Relaxed structures from a DFT study of B on Si's site next to interstitial O in SiC (P63mc)

They can include metastable forms and reference structures, such as a clean host or a free molecule. Learned potentials proposed many of the starting structures, and made any amorphous part.

A periodic cell (BC200OSi199, net moment 1 μB), relaxed in HSE06:
401
Lattice="15.3642 0 0 -7.6821 13.3058 0 0 0 20.1129" pbc="T T T"
Si 9.218 0 -0.001
Si 12.291 0 0
Si 15.363 -0.001 0.001
Si 1.534 2.66 -0.001
Si 10.753 2.661 -0.001
Si 13.826 2.661 -0.001
Si 9.216 5.321 -0.001
Si 4.609 7.983 -0.001
Si 7.681 7.982 -0.001
Si 3.073 10.645 -0.001
Si 6.145 10.644 0
Si 9.217 10.644 -0.001
Si -4.612 13.304 -0.001
C 9.217 0.001 1.885
C 12.29 0.001 1.886
C 15.362 -0.001 1.887
C 1.531 2.659 1.885
C 4.602 2.657 1.881
C 7.676 2.656 1.88
C 10.752 2.663 1.886
C 13.825 2.661 1.885
C -3.073 5.323 1.88
C -0.001 5.323 1.883
C 3.068 5.321 1.882
C 6.138 5.32 1.88
C 9.214 5.32 1.888
C -4.608 7.983 1.88
C -1.53 7.987 1.877
C 1.539 7.985 1.884
C 4.609 7.982 1.885
C 7.682 7.98 1.886
C -3.073 10.643 1.883
C 0.002 10.646 1.884
C 3.074 10.645 1.885
C 6.145 10.643 1.886
C 9.217 10.642 1.885
C -4.614 13.302 1.885
C -1.54 13.302 1.882
Si -0.005 1.773 2.516
Si 3.066 1.77 2.512
Si 6.137 1.769 2.508
Si 9.215 1.775 2.512
Si 12.288 1.775 2.515
Si -1.537 4.436 2.509
Si 1.533 4.433 2.512
Si 4.601 4.43 2.508
Si 7.669 4.428 2.504
Si 10.756 4.437 2.511
Si -3.065 7.101 2.497
Si 0.003 7.098 2.511
Si 3.073 7.095 2.513
Si 6.144 7.093 2.512
Si 9.221 7.097 2.511
Si -4.609 9.757 2.51
Si -1.534 9.76 2.511
Si 1.538 9.758 2.514
Si 4.609 9.756 2.514
Si 7.681 9.754 2.515
Si -6.149 12.415 2.516
Si -3.076 12.416 2.512
Si -0.001 12.42 2.513
Si 3.071 12.419 2.514
Si 6.143 12.418 2.515
C -0.011 1.773 4.409
C 3.06 1.766 4.404
C 6.128 1.764 4.397
C 9.212 1.778 4.405
C 12.284 1.778 4.407
C -1.536 4.439 4.402
C 1.53 4.432 4.402
C 4.592 4.425 4.397
C 7.655 4.419 4.394
C 10.76 4.446 4.408
C -3.052 7.108 4.379
C 0.008 7.099 4.403
C 3.075 7.094 4.405
C 6.146 7.089 4.405
C 9.23 7.095 4.408
C 7.682 9.749 4.407
C -4.606 9.756 4.402
C -1.531 9.764 4.403
C 1.539 9.759 4.406
C 4.61 9.755 4.406
C -6.152 12.41 4.409
C -3.08 12.415 4.402
C -0.002 12.422 4.405
C 3.071 12.421 4.406
C 6.141 12.416 4.407
Si 9.217 0.003 5.027
Si 12.288 0.003 5.027
Si 7.66 2.644 5.02
Si 1.526 2.658 5.027
Si 4.594 2.652 5.023
Si 10.748 2.669 5.028
Si 13.818 2.668 5.031
Si -3.058 5.348 5.007
Si 0.001 5.325 5.026
Si 3.063 5.318 5.025
Si 6.12 5.312 5.02
Si 9.191 5.306 4.983
Si -4.58 7.983 5.007
Si -1.52 7.993 5.023
Si 1.543 7.985 5.027
Si 4.611 7.981 5.027
Si 7.685 7.974 5.028
Si -3.07 10.644 5.026
Si 0.005 10.65 5.027
Si 3.075 10.646 5.027
Si 6.146 10.641 5.027
Si 9.219 10.633 5.031
Si -4.617 13.298 5.027
Si -1.545 13.299 5.025
Si 7.677 13.303 5.029
C 8.983 5.187 6.845
C 9.218 0.006 6.914
C 12.288 0.007 6.913
C 4.581 2.645 6.91
C 7.62 2.601 6.902
C 1.519 2.657 6.913
C 10.736 2.684 6.913
C 13.798 2.694 6.917
C 0.008 5.328 6.911
C 3.049 5.317 6.911
C 6.064 5.299 6.902
C -3.055 5.434 6.898
C -4.506 7.939 6.899
C -1.496 8.007 6.911
C 1.551 7.988 6.914
C 4.614 7.98 6.914
C 7.692 7.956 6.913
C -3.065 10.647 6.911
C 3.08 10.649 6.913
C 6.15 10.639 6.913
C 9.232 10.602 6.917
C 0.011 10.655 6.914
C -4.622 13.293 6.913
C -1.554 13.287 6.911
C 7.675 13.302 6.915
B 11.101 6.407 7.228
Si 1.528 0.882 7.542
Si 4.595 0.873 7.541
Si 7.658 0.856 7.542
Si 10.755 0.9 7.542
Si 13.818 0.903 7.541
Si 3.054 3.543 7.541
Si 6.109 3.527 7.54
Si 9.137 3.463 7.529
Si -0.012 3.556 7.542
Si 12.252 3.622 7.543
Si -1.5 6.242 7.538
Si 1.535 6.213 7.543
Si 4.571 6.204 7.542
Si 7.568 6.183 7.529
Si 9.262 8.8 7.543
Si -3.027 8.884 7.538
Si 0.026 8.886 7.544
Si 3.084 8.875 7.543
Si 6.156 8.865 7.542
Si -4.608 11.517 7.542
Si -1.535 11.528 7.543
Si 1.546 11.539 7.543
Si 4.615 11.535 7.542
Si 7.691 11.515 7.541
O 9.986 5.754 7.692
C 1.535 0.886 9.434
C 4.606 0.884 9.434
C 7.679 0.885 9.434
C 10.756 0.896 9.433
C 13.827 0.893 9.433
C 3.068 3.547 9.434
C 6.136 3.543 9.432
C 9.206 3.548 9.419
C 0 3.553 9.434
C 12.289 3.567 9.434
C -1.513 6.218 9.433
C 1.544 6.213 9.436
C 4.606 6.208 9.434
C 7.676 6.199 9.419
C -3.054 8.886 9.433
C 0.012 8.878 9.436
C 3.081 8.874 9.435
C 6.154 8.868 9.433
C 9.233 8.86 9.434
C -4.606 11.529 9.434
C -1.53 11.536 9.436
C 1.543 11.537 9.435
C 4.615 11.535 9.434
C 7.687 11.529 9.433
C 10.806 6.239 9.777
Si 10.75 2.674 10.049
Si 7.69 7.974 10.049
Si -0.001 0 10.053
Si 6.145 0.001 10.058
Si 9.22 0.005 10.055
Si 12.292 0.005 10.054
Si -1.538 2.667 10.052
Si 1.533 2.661 10.056
Si 4.603 2.658 10.056
Si 7.675 2.661 10.056
Si -3.021 5.318 10.095
Si 0.012 5.326 10.059
Si 3.074 5.321 10.058
Si 6.143 5.317 10.056
Si 9.221 5.324 10.056
Si -4.588 8.031 10.095
Si -1.524 7.991 10.059
Si 1.545 7.987 10.058
Si 4.614 7.983 10.055
Si -6.141 10.641 10.052
Si 3.079 10.648 10.056
Si 6.15 10.643 10.054
Si -3.064 10.653 10.059
Si 0.007 10.65 10.058
Si -4.611 13.304 10.056
C -0.001 0 11.94
C 3.072 0 11.942
C 6.146 0.002 11.944
C 9.22 0.003 11.941
C 12.292 0.003 11.941
C -1.535 2.663 11.941
C 1.536 2.661 11.942
C 4.607 2.66 11.942
C 7.679 2.661 11.943
C 10.754 2.667 11.938
C 0.006 5.323 11.947
C 3.074 5.322 11.944
C 6.144 5.32 11.942
C -1.531 7.987 11.946
C 1.541 7.985 11.944
C 4.613 7.984 11.942
C 7.686 7.98 11.938
C -6.144 10.645 11.941
C 0.004 10.648 11.944
C 3.076 10.647 11.942
C 6.148 10.644 11.941
C -3.069 10.65 11.947
C -3.049 5.317 11.981
C 9.207 5.316 11.957
C -4.602 8.007 11.981
Si -0.001 1.773 12.569
Si 3.071 1.773 12.571
Si 6.145 1.774 12.572
Si 9.219 1.778 12.569
Si 12.291 1.778 12.569
Si -1.522 4.43 12.59
Si 1.54 4.435 12.573
Si 4.609 4.434 12.572
Si 7.678 4.433 12.579
Si 10.756 4.439 12.575
Si -3.065 7.101 12.584
Si 0.005 7.098 12.574
Si 3.076 7.097 12.571
Si 6.149 7.095 12.569
Si 9.222 7.096 12.575
Si -4.606 9.773 12.591
Si -1.533 9.761 12.574
Si 1.54 9.76 12.571
Si 4.612 9.758 12.57
Si 7.685 9.756 12.569
Si -6.147 12.419 12.569
Si -3.071 12.422 12.573
Si 0.002 12.422 12.571
Si 3.074 12.421 12.57
Si 6.146 12.419 12.569
C 0 1.773 14.462
C 3.072 1.774 14.463
C 6.145 1.775 14.464
C 9.219 1.776 14.462
C 12.292 1.776 14.462
C -1.528 4.432 14.477
C 1.539 4.435 14.465
C 4.61 4.435 14.464
C 7.679 4.434 14.47
C 10.756 4.436 14.467
C -3.069 7.099 14.473
C 0.003 7.097 14.466
C 3.075 7.097 14.463
C 6.148 7.096 14.462
C 9.22 7.097 14.467
C -4.608 9.766 14.477
C -1.535 9.76 14.466
C 1.538 9.759 14.463
C 4.611 9.758 14.462
C 7.684 9.757 14.462
C -6.146 12.419 14.462
C -3.072 12.421 14.465
C 0.001 12.421 14.463
C 3.074 12.42 14.462
C 6.146 12.419 14.462
Si 0 0 15.084
Si 3.072 0 15.084
Si 6.146 0.001 15.084
Si 9.22 0.002 15.083
Si 12.292 0.001 15.083
Si -1.535 2.659 15.088
Si 1.536 2.661 15.084
Si 4.609 2.661 15.084
Si 7.682 2.661 15.086
Si 10.755 2.663 15.085
Si -3.07 5.322 15.087
Si 0.005 5.323 15.089
Si 3.074 5.322 15.084
Si 6.145 5.322 15.086
Si 9.218 5.322 15.086
Si -4.608 7.986 15.087
Si -1.533 7.986 15.088
Si 1.539 7.985 15.084
Si 4.611 7.984 15.083
Si 7.683 7.983 15.085
Si -6.147 10.647 15.088
Si -3.07 10.649 15.089
Si 0.002 10.647 15.084
Si 3.075 10.646 15.083
Si 6.147 10.645 15.083
C -0.001 0 16.97
C 3.072 0 16.97
C 6.146 0 16.97
C 9.219 0.001 16.97
C 12.291 0 16.97
C -1.537 2.66 16.973
C 1.535 2.661 16.97
C 4.608 2.661 16.97
C 7.682 2.66 16.972
C 10.755 2.661 16.971
C -3.072 5.322 16.973
C 0.002 5.323 16.974
C 3.073 5.323 16.97
C 6.145 5.323 16.972
C 9.218 5.322 16.972
C -4.609 7.984 16.973
C -1.534 7.985 16.973
C 1.538 7.984 16.97
C 4.61 7.984 16.97
C 7.682 7.983 16.971
C -6.147 10.646 16.973
C -3.071 10.646 16.974
C 0.002 10.646 16.97
C 3.074 10.645 16.97
C 6.146 10.645 16.97
Si 1.535 0.887 17.599
Si 4.608 0.886 17.598
Si 7.682 0.886 17.598
Si 10.755 0.887 17.599
Si 13.828 0.886 17.6
Si 0 3.548 17.6
Si 3.072 3.548 17.598
Si 6.144 3.548 17.598
Si 9.218 3.548 17.599
Si 12.291 3.548 17.599
Si -1.535 6.21 17.599
Si 1.537 6.211 17.599
Si 4.609 6.21 17.598
Si 7.682 6.209 17.599
Si 10.754 6.209 17.599
Si -3.072 8.871 17.599
Si 0.003 8.872 17.598
Si 3.074 8.871 17.598
Si 6.146 8.871 17.599
Si 9.218 8.871 17.599
Si -4.61 11.532 17.6
Si -1.535 11.532 17.599
Si 1.538 11.533 17.598
Si 4.61 11.532 17.599
Si 7.681 11.532 17.6
C 1.535 0.886 19.491
C 4.607 0.885 19.49
C 7.681 0.885 19.489
C 10.754 0.887 19.491
C 13.827 0.886 19.492
C -0.002 3.548 19.491
C 3.07 3.548 19.49
C 6.143 3.547 19.489
C 9.216 3.547 19.491
C 12.29 3.548 19.491
C -1.536 6.21 19.49
C 1.536 6.211 19.49
C 4.607 6.21 19.489
C 7.68 6.208 19.491
C 10.753 6.208 19.491
C -3.072 8.87 19.49
C 0.003 8.872 19.489
C 3.074 8.871 19.49
C 6.146 8.87 19.491
C 9.217 8.87 19.491
C -4.61 11.53 19.491
C -1.536 11.531 19.49
C 1.538 11.532 19.49
C 4.61 11.532 19.491
C 7.681 11.532 19.492
Si 4.606 2.659 20.109
Si 7.679 2.659 20.108
Si -3.073 5.322 20.108
Si -0.001 5.323 20.11
Si 3.07 5.322 20.11
Si 6.142 5.321 20.108
Si -4.61 7.983 20.108
Si -1.533 7.985 20.107
Si 1.538 7.985 20.111
Si -3.073 10.644 20.11
Si 0.002 10.646 20.111
Si -1.538 13.304 20.11

A periodic cell (BC200OSi199, charge -1), relaxed in HSE06:
401
Lattice="15.3642 0 0 -7.6821 13.3058 0 0 0 20.1129" pbc="T T T"
Si 12.309 0.006 0.001
Si -1.526 2.668 0.004
Si 1.544 2.661 0
Si 4.618 2.663 -0.001
Si 10.769 2.674 0.001
Si -3.07 5.343 0.012
Si 0.003 5.33 0
Si 3.076 5.325 0
Si 6.15 5.325 0.003
Si 9.227 5.336 0.009
Si -1.536 7.998 0.001
Si 1.541 7.991 -0.001
Si 4.613 7.987 0.003
Si 7.683 7.984 0.014
Si 6.161 10.646 0.009
Si -7.663 13.298 0.012
Si -4.597 13.3 0.001
Si -4.622 8.018 0.065
Si -6.122 10.617 0.065
C -2.774 10.818 1.766
C 9.255 0.021 1.878
C 12.314 0.007 1.886
C 6.227 0.084 1.861
C -1.525 2.668 1.889
C 1.543 2.659 1.885
C 4.615 2.663 1.884
C 7.708 2.691 1.881
C 10.772 2.677 1.886
C 0.001 5.33 1.885
C 3.071 5.322 1.885
C 6.141 5.319 1.888
C 9.217 5.328 1.89
C -3.076 5.362 1.896
C -1.538 8.008 1.881
C 1.54 7.988 1.884
C 4.604 7.982 1.888
C 7.66 7.971 1.897
C 6.15 10.642 1.89
C 0.113 10.674 1.862
C 3.111 10.653 1.881
C -7.649 13.284 1.896
C -4.589 13.293 1.881
C 10.689 8.059 1.954
C 9.251 10.55 1.954
Si 0.012 1.761 2.516
Si 3.077 1.764 2.512
Si 6.178 1.816 2.51
Si 9.236 1.792 2.512
Si 12.303 1.781 2.514
Si 1.534 4.434 2.514
Si 4.606 4.433 2.514
Si 7.689 4.448 2.517
Si -1.542 4.453 2.516
Si 10.759 4.455 2.517
Si -0.007 7.106 2.512
Si 3.069 7.095 2.514
Si 6.135 7.091 2.519
Si 9.206 7.098 2.529
Si -3.118 7.167 2.534
Si 7.677 9.747 2.529
Si -1.396 9.789 2.473
Si 1.589 9.765 2.51
Si 4.623 9.758 2.517
Si -6.108 12.346 2.534
Si 0.042 12.443 2.503
Si 3.097 12.426 2.512
Si 6.164 12.413 2.517
Si -2.976 12.525 2.472
B -4.901 9.59 2.701
O -3.664 10.303 2.717
C -0.002 1.768 4.408
C 3.067 1.765 4.403
C 6.143 1.77 4.402
C 9.219 1.775 4.405
C 12.29 1.774 4.407
C -1.544 4.437 4.408
C 1.529 4.431 4.406
C 4.598 4.428 4.406
C 7.667 4.42 4.41
C 10.748 4.434 4.41
C -3.097 7.105 4.423
C -0.011 7.096 4.403
C 3.06 7.092 4.406
C 6.123 7.084 4.412
C 9.174 7.052 4.42
C -4.814 9.64 4.439
C 7.621 9.742 4.42
C -1.535 9.761 4.36
C 1.531 9.758 4.402
C 4.588 9.753 4.41
C -6.151 12.394 4.423
C -3.07 12.419 4.36
C 0.004 12.421 4.395
C 3.073 12.419 4.405
C 6.141 12.414 4.41
Si -3.184 10.581 4.849
Si 9.217 0 5.022
Si 12.291 -0.001 5.027
Si -1.538 2.661 5.025
Si 1.533 2.655 5.024
Si 4.603 2.652 5.023
Si 7.675 2.652 5.027
Si 10.754 2.662 5.027
Si -0.008 5.324 5.024
Si 3.064 5.318 5.026
Si 6.134 5.313 5.029
Si 9.198 5.302 5.034
Si 12.282 5.33 5.027
Si -1.554 7.995 5.01
Si 1.525 7.984 5.023
Si 4.595 7.979 5.029
Si 7.659 7.971 5.034
Si -0.018 10.644 5.013
Si 3.061 10.644 5.027
Si 6.118 10.638 5.034
Si -4.609 13.286 5.01
Si -1.546 13.291 5.013
Si 7.684 13.295 5.027
Si 10.692 7.946 5.057
Si 9.154 10.609 5.057
C -3.105 10.627 6.836
C 1.531 2.657 6.912
C 4.602 2.655 6.911
C 7.675 2.652 6.915
C 10.75 2.658 6.915
C 13.823 2.659 6.913
C -0.007 5.321 6.912
C 3.065 5.318 6.914
C 6.136 5.315 6.917
C 9.208 5.308 6.923
C 12.283 5.318 6.916
C -1.547 7.985 6.902
C 1.527 7.982 6.911
C 4.598 7.98 6.917
C 7.666 7.975 6.923
C 10.734 7.956 6.941
C -0.012 10.641 6.901
C 3.061 10.644 6.915
C 6.127 10.643 6.923
C 9.184 10.641 6.941
C -4.614 13.297 6.902
C -1.546 13.298 6.901
C 1.531 13.303 6.91
C 4.603 13.304 6.915
C 7.674 13.302 6.916
Si 1.533 0.878 7.535
Si 4.601 0.877 7.532
Si 7.671 0.876 7.536
Si 10.749 0.884 7.54
Si 13.823 0.885 7.541
Si -0.005 3.546 7.539
Si 3.067 3.543 7.539
Si 6.138 3.541 7.54
Si 9.211 3.539 7.545
Si 12.287 3.546 7.541
Si -1.546 6.212 7.535
Si 1.529 6.208 7.539
Si 4.601 6.205 7.542
Si 7.673 6.202 7.546
Si -3.093 8.873 7.515
Si -0.013 8.869 7.532
Si 3.062 8.869 7.54
Si 6.134 8.868 7.546
Si 9.204 8.863 7.55
Si -4.618 11.514 7.515
Si -1.573 11.511 7.5
Si 1.521 11.528 7.536
Si 4.597 11.53 7.545
Si 10.745 6.196 7.555
Si 7.665 11.53 7.555
C 1.532 0.883 9.431
C 4.603 0.883 9.427
C 7.675 0.881 9.43
C 10.75 0.885 9.434
C 13.823 0.886 9.436
C -0.004 3.547 9.434
C 3.068 3.546 9.433
C 6.14 3.544 9.434
C 9.213 3.542 9.438
C 12.288 3.545 9.436
C -1.542 6.208 9.431
C 1.531 6.208 9.433
C 4.604 6.207 9.436
C 7.676 6.204 9.439
C 10.749 6.199 9.445
C -3.081 8.869 9.422
C -0.007 8.868 9.427
C 3.066 8.869 9.434
C 6.138 8.869 9.439
C 9.208 8.865 9.443
C -4.616 11.526 9.422
C -1.551 11.524 9.41
C 1.528 11.529 9.43
C 4.601 11.531 9.438
C 7.67 11.532 9.445
Si -1.546 7.984 10.047
Si -3.082 10.64 10.043
Si -0.013 10.643 10.042
Si -4.614 13.298 10.047
Si -1.544 13.296 10.042
Si 12.287 -0.001 10.056
Si 15.359 -0.001 10.057
Si 1.533 2.657 10.053
Si 4.604 2.656 10.051
Si 7.677 2.655 10.053
Si 10.752 2.659 10.056
Si 13.825 2.66 10.056
Si -0.006 5.322 10.053
Si 3.068 5.32 10.054
Si 6.14 5.318 10.056
Si 9.213 5.317 10.06
Si 12.288 5.319 10.057
Si 1.529 7.983 10.051
Si 4.603 7.982 10.056
Si 7.675 7.98 10.059
Si 10.75 7.98 10.051
Si 3.065 10.644 10.053
Si 6.137 10.643 10.06
Si 9.213 10.643 10.051
Si 1.53 13.303 10.051
C -0.001 0.001 11.944
C 9.218 0 11.938
C 12.291 0.001 11.943
C -1.537 2.661 11.944
C 1.535 2.66 11.941
C 4.607 2.659 11.939
C 7.68 2.66 11.94
C 10.755 2.661 11.943
C -3.073 5.322 11.944
C -0.002 5.322 11.941
C 3.07 5.321 11.941
C 6.143 5.321 11.943
C 9.216 5.321 11.946
C -1.54 7.984 11.937
C 1.533 7.983 11.939
C 4.606 7.983 11.943
C 7.679 7.982 11.945
C 10.753 7.983 11.941
C -3.076 10.644 11.935
C -0.004 10.645 11.933
C 3.07 10.644 11.94
C 6.143 10.644 11.946
C 9.217 10.644 11.941
C -4.611 13.304 11.937
C -1.539 13.303 11.933
Si -0.001 1.774 12.573
Si 3.072 1.772 12.568
Si 6.144 1.772 12.565
Si 9.218 1.774 12.568
Si 12.291 1.775 12.572
Si -1.538 4.436 12.573
Si 1.534 4.435 12.57
Si 4.607 4.434 12.57
Si 7.68 4.435 12.572
Si 10.754 4.436 12.573
Si -3.074 7.097 12.57
Si -0.003 7.097 12.568
Si 3.07 7.096 12.57
Si 6.143 7.096 12.573
Si 9.217 7.097 12.572
Si -4.61 9.758 12.569
Si -1.539 9.758 12.565
Si 1.534 9.758 12.565
Si 4.608 9.757 12.572
Si 7.681 9.757 12.572
Si -6.146 12.418 12.57
Si -3.074 12.417 12.565
Si -0.002 12.418 12.563
Si 3.072 12.419 12.568
Si 6.146 12.419 12.573
C 0.002 1.775 14.466
C 3.075 1.774 14.461
C 6.149 1.778 14.456
C 9.222 1.778 14.46
C 12.295 1.776 14.464
C -1.535 4.438 14.466
C 1.537 4.436 14.462
C 4.61 4.437 14.462
C 7.685 4.439 14.463
C 10.757 4.439 14.465
C -3.071 7.1 14.463
C 0.001 7.099 14.461
C 3.074 7.098 14.462
C 6.147 7.098 14.464
C 9.22 7.099 14.464
C -4.606 9.76 14.462
C -1.534 9.76 14.459
C 1.54 9.759 14.456
C 4.614 9.759 14.463
C 7.685 9.759 14.464
C -6.143 12.419 14.463
C -3.069 12.421 14.459
C 0.004 12.422 14.456
C 3.078 12.421 14.46
C 6.149 12.42 14.465
Si 0.004 -0.001 15.089
Si 3.077 0 15.085
Si 6.15 0.004 15.077
Si 9.224 0.004 15.078
Si 12.296 0.002 15.085
Si -1.534 2.663 15.088
Si 1.539 2.662 15.085
Si 4.612 2.662 15.082
Si 7.686 2.665 15.081
Si 10.759 2.665 15.085
Si -3.072 5.327 15.089
Si 0.002 5.325 15.085
Si 3.074 5.324 15.084
Si 6.148 5.324 15.086
Si 9.222 5.327 15.089
Si -4.607 7.987 15.087
Si -1.535 7.987 15.085
Si 1.538 7.986 15.082
Si 4.611 7.985 15.086
Si 7.685 7.985 15.088
Si -6.142 10.645 15.087
Si -3.069 10.647 15.085
Si 0.006 10.647 15.077
Si 3.078 10.646 15.081
Si 6.151 10.646 15.089
C 3.08 0.001 16.97
C 6.157 0.011 16.959
C 9.231 0.008 16.961
C 12.302 0.004 16.97
C -1.531 2.665 16.974
C 1.542 2.663 16.971
C 4.615 2.664 16.968
C 7.691 2.67 16.965
C 10.763 2.669 16.97
C -3.07 5.331 16.976
C 0.004 5.327 16.971
C 3.077 5.325 16.97
C 6.15 5.326 16.971
C 9.226 5.331 16.975
C -4.606 7.99 16.971
C -1.532 7.99 16.97
C 1.542 7.988 16.968
C 4.614 7.986 16.971
C 7.687 7.987 16.973
C -6.139 10.645 16.971
C 0.015 10.65 16.959
C 3.085 10.648 16.965
C 6.157 10.647 16.975
C -3.063 10.651 16.973
C -7.674 13.304 16.976
Si 1.544 0.888 17.603
Si 4.618 0.889 17.597
Si 7.697 0.897 17.59
Si 10.767 0.895 17.598
Si 13.839 0.89 17.605
Si 0.006 3.552 17.601
Si 3.078 3.55 17.599
Si 6.152 3.552 17.599
Si 9.228 3.558 17.6
Si 12.299 3.557 17.605
Si -1.532 6.216 17.603
Si 1.541 6.214 17.599
Si 4.613 6.212 17.601
Si 7.686 6.214 17.605
Si 10.76 6.224 17.617
Si -3.072 8.873 17.605
Si 0.006 8.877 17.597
Si 3.079 8.875 17.599
Si 6.151 8.873 17.605
Si 9.223 8.874 17.612
Si -4.607 11.532 17.605
Si -1.516 11.544 17.585
Si 1.552 11.54 17.59
Si 4.621 11.536 17.6
Si 7.697 11.529 17.617
C 1.549 0.887 19.492
C 4.623 0.889 19.487
C 7.71 0.906 19.476
C 10.776 0.9 19.488
C 13.846 0.891 19.496
C 0.009 3.554 19.492
C 3.08 3.55 19.49
C 6.154 3.551 19.49
C 9.233 3.562 19.489
C 12.303 3.563 19.496
C -1.53 6.221 19.492
C 1.541 6.215 19.49
C 4.612 6.212 19.492
C 7.684 6.212 19.495
C 10.76 6.236 19.512
C -3.075 8.878 19.495
C 0.008 8.882 19.487
C 3.079 8.877 19.49
C 6.148 8.872 19.495
C 9.215 8.869 19.497
C -4.604 11.527 19.495
C 1.567 11.547 19.476
C 4.628 11.538 19.489
C 7.708 11.524 19.512
C -1.493 11.557 19.466
Si 6.178 0.025 20.098
Si 9.242 0.014 20.105
Si 7.699 2.676 20.11
Si -3.035 10.667 20.058
Si 0.037 10.661 20.098
Si 3.094 10.653 20.11
